Relaxed structures: C2/m NbAs2(001) on Fd-3m C(111)

4 cells of NbAs2(001) on 12 of C(111), with [110] along [10-1]; the film is strained by +3.0% and +0.2% in the plane and −1.1% along its normal. The learned potential PET-MAD placed the film on the substrate, for up to three pairs of terminations. DFT then relaxed up to 6 Å on each side of the interface, with the rest of the substrate held and the rest of the film rigid, and the same atoms of each slab alone.

The interface (32 As, 168 C, 12 H and 16 Nb atoms), relaxed in r2SCAN+rVV10:
228
Lattice="-5.0329 0 0 0 -13.0759 0 0 0 40.96" pbc="T T F"
H -3.773 -12.35 6.746
H -1.257 -12.35 6.746
H -5.031 -10.171 6.746
H -2.515 -10.171 6.746
H -3.773 -7.991 6.746
H -1.257 -7.991 6.746
H -5.031 -5.812 6.746
H -2.515 -5.812 6.746
H -3.773 -3.632 6.746
H -1.257 -3.632 6.746
H -5.031 -1.453 6.746
H -2.515 -1.453 6.746
C -3.774 -12.35 7.846
C -1.258 -12.35 7.846
C -2.516 -10.171 7.846
C 0 -10.171 7.846
C -3.774 -7.991 7.846
C -1.258 -7.991 7.846
C -2.516 -5.812 7.846
C 0 -5.812 7.846
C -3.774 -3.633 7.846
C -1.258 -3.633 7.846
C -2.516 -1.453 7.846
C 0 -1.453 7.846
C -5.032 -11.624 8.33
C -2.516 -11.624 8.33
C -3.774 -9.444 8.33
C -1.258 -9.444 8.33
C -5.032 -7.265 8.33
C -2.516 -7.265 8.33
C -3.774 -5.086 8.33
C -1.258 -5.086 8.33
C -5.032 -2.906 8.33
C -2.516 -2.906 8.33
C -3.774 -0.727 8.33
C -1.258 -0.727 8.33
C -2.516 -11.623 9.872
C 0 -11.623 9.872
C -3.775 -9.444 9.872
C -1.258 -9.444 9.872
C -2.516 -7.265 9.872
C 0 -7.265 9.872
C -3.775 -5.085 9.872
C -1.258 -5.085 9.872
C -2.516 -2.906 9.872
C 0 -2.906 9.872
C -3.775 -0.727 9.872
C -1.258 -0.727 9.872
C -3.774 -10.897 10.385
C -1.258 -10.897 10.385
C -2.516 -8.718 10.385
C 0 -8.718 10.385
C -3.774 -6.538 10.385
C -1.258 -6.538 10.385
C -2.516 -4.359 10.385
C 0 -4.359 10.385
C -3.774 -2.18 10.385
C -1.258 -2.18 10.385
C -2.516 0 10.385
C 0 0 10.385
C -3.775 -10.897 11.922
C -1.258 -10.897 11.922
C -2.517 -8.717 11.922
C 0 -8.717 11.922
C -3.775 -6.538 11.922
C -1.258 -6.538 11.922
C -2.517 -4.359 11.922
C 0 -4.359 11.922
C -3.775 -2.179 11.922
C -1.258 -2.179 11.922
C -2.517 0 11.922
C 0 0 11.922
C -3.775 -12.349 12.436
C -1.258 -12.349 12.436
C -2.517 -10.17 12.436
C 0 -10.17 12.436
C -3.775 -7.991 12.436
C -1.258 -7.991 12.436
C -2.517 -5.812 12.436
C 0 -5.812 12.436
C -3.775 -3.632 12.436
C -1.258 -3.632 12.436
C -2.517 -1.453 12.436
C 0 -1.453 12.436
C -3.775 -12.349 13.977
C -1.258 -12.349 13.977
C -2.517 -10.17 13.977
C 0 -10.17 13.977
C -3.775 -7.991 13.977
C -1.258 -7.991 13.977
C -2.517 -5.812 13.977
C 0 -5.812 13.977
C -3.775 -3.632 13.977
C -1.258 -3.632 13.977
C -2.517 -1.453 13.977
C 0 -1.453 13.977
C -2.517 -11.623 14.491
C 0 -11.623 14.491
C -3.775 -9.444 14.491
C -1.258 -9.444 14.491
C -2.517 -7.264 14.491
C 0 -7.264 14.491
C -3.775 -5.085 14.491
C -1.258 -5.085 14.491
C -2.517 -2.906 14.491
C 0 -2.906 14.491
C -3.775 -0.726 14.491
C -1.258 -0.726 14.491
C -2.517 -11.623 16.032
C 0 -11.623 16.032
C -3.775 -9.444 16.032
C -1.258 -9.444 16.032
C -2.517 -7.264 16.032
C 0 -7.264 16.032
C -3.775 -5.085 16.032
C -1.258 -5.085 16.032
C -2.517 -2.906 16.032
C 0 -2.906 16.032
C -3.775 -0.726 16.032
C -1.258 -0.726 16.032
C -3.775 -10.897 16.545
C -1.258 -10.897 16.545
C -2.517 -8.717 16.545
C 0 -8.717 16.545
C -3.775 -6.538 16.545
C -1.258 -6.538 16.545
C -2.517 -4.359 16.545
C 0 -4.359 16.545
C -3.775 -2.179 16.545
C -1.258 -2.179 16.545
C -2.517 0 16.545
C 0 0 16.545
C -5.028 -13.073 18.093
C -3.769 -10.898 18.094
C -1.249 -10.898 18.103
C -2.521 -8.713 18.087
C -0.006 -8.719 18.099
C -3.784 -6.537 18.085
C -1.266 -6.534 18.091
C -2.526 -4.358 18.093
C -0.012 -4.357 18.09
C -3.775 -2.179 18.09
C -1.261 -2.18 18.093
C -2.508 -0.005 18.095
C -1.25 -12.35 18.612
C -3.757 -12.35 18.584
C -5.022 -10.175 18.613
C -2.51 -10.171 18.58
C -3.786 -7.992 18.595
C -1.268 -7.987 18.598
C -2.535 -5.805 18.599
C -0.004 -5.808 18.575
C -3.784 -3.637 18.578
C -1.272 -3.633 18.606
C -2.51 -1.457 18.601
C 0 -1.451 18.593
C -2.506 -10.161 20.141
C -0.022 -5.81 20.133
C -1.238 -12.354 20.215
C -3.76 -12.348 20.153
C -5.013 -10.17 20.234
C -3.8 -7.99 20.167
C -1.268 -7.979 20.166
C -2.55 -5.801 20.19
C -3.799 -3.637 20.15
C -1.284 -3.642 20.213
C -5.029 -1.457 20.153
C -2.517 -1.46 20.182
C -4.994 -11.647 20.634
C -3.747 -9.433 20.639
C -1.247 -9.42 20.632
C -2.553 -7.255 20.605
C -0.026 -7.261 20.648
C -1.275 -5.115 20.632
C -2.555 -2.906 20.64
C -0.019 -2.902 20.617
C -3.767 -0.741 20.632
C -1.241 -0.75 20.64
C -2.491 -11.609 20.678
C -3.823 -5.074 20.669
Nb -3.554 -12.619 22.503
Nb -2.306 -9.863 22.479
Nb -0.241 -6.014 22.514
As -2.797 -7.212 22.628
Nb -4.132 -3.087 22.558
As -0.954 -0.594 22.732
As -1.671 -3.898 23.075
As -4.775 -10.392 23.228
As -0.841 -8.006 24.432
As -3.431 -1.42 24.52
As -2.198 -11.342 24.647
As -4.485 -4.696 24.692
Nb -3.388 -8.996 25.09
Nb -1.989 -5.593 25.083
Nb -0.849 -2.386 25.066
Nb -4.684 -12.194 25.191
As -3.466 -6.987 26.912
As -4.745 -10.25 26.987
As -2.198 -3.71 26.954
As -1.012 -0.5 26.969
As -3.262 -12.71 27.357
As -2.003 -9.441 27.357
As -0.745 -6.172 27.357
As -4.52 -2.903 27.357
Nb -3.413 -10.762 29.2
Nb -2.155 -7.493 29.2
Nb -0.896 -4.224 29.2
Nb -4.671 -0.955 29.2
As -0.899 -11.684 29.741
As -4.674 -8.415 29.741
As -3.416 -5.146 29.741
As -2.157 -1.877 29.741
As -3.612 -12.559 31.307
As -2.354 -9.29 31.307
As -1.096 -6.021 31.307
As -4.871 -2.752 31.307
Nb -4.868 -10.212 31.788
Nb -3.61 -6.943 31.788
Nb -2.352 -3.674 31.788
Nb -1.094 -0.405 31.788
As -1.184 -11.577 33.824
As -4.959 -8.308 33.824
As -3.7 -5.039 33.824
As -2.442 -1.77 33.824
As -4.023 -10.541 34.255
As -2.765 -7.272 34.255
As -1.507 -4.003 34.255
As -0.248 -0.734 34.255

The strained slab of C2/m NbAs2(001) alone (32 As and 16 Nb atoms), relaxed in r2SCAN+rVV10:
48
Lattice="-5.0329 0 0 0 -13.0759 0 0 0 25.6" pbc="T T F"
As -3.747 -10.664 7.043
As -2.489 -7.395 7.043
As -1.231 -4.126 7.043
As -5.005 -0.857 7.043
Nb -2.393 -13.05 7.391
Nb -1.134 -9.781 7.391
Nb -4.91 -6.512 7.391
Nb -3.651 -3.243 7.391
As -2.104 -11.284 9.206
As -0.846 -8.015 9.206
As -4.62 -4.746 9.206
As -3.362 -1.477 9.206
Nb -4.684 -12.178 9.361
Nb -3.425 -8.91 9.361
Nb -2.167 -5.641 9.361
Nb -0.909 -2.372 9.361
As -4.772 -10.27 11.251
As -3.514 -7.001 11.251
As -2.256 -3.732 11.251
As -0.998 -0.463 11.251
As -3.316 -12.701 11.68
As -2.058 -9.432 11.68
As -0.799 -6.163 11.68
As -4.574 -2.894 11.68
Nb -3.467 -10.753 13.522
Nb -2.209 -7.484 13.522
Nb -0.95 -4.215 13.522
Nb -4.725 -0.946 13.522
As -0.953 -11.674 14.063
As -4.728 -8.405 14.063
As -3.47 -5.136 14.063
As -2.211 -1.868 14.063
As -3.667 -12.549 15.629
As -2.408 -9.28 15.629
As -1.15 -6.011 15.629
As -4.925 -2.742 15.629
Nb -4.923 -10.203 16.11
Nb -3.664 -6.934 16.11
Nb -2.406 -3.665 16.11
Nb -1.148 -0.396 16.11
As -1.238 -11.567 18.146
As -5.013 -8.298 18.146
As -3.754 -5.029 18.146
As -2.496 -1.76 18.146
As -4.077 -10.531 18.578
As -2.819 -7.262 18.578
As -1.561 -3.993 18.578
As -0.302 -0.724 18.578
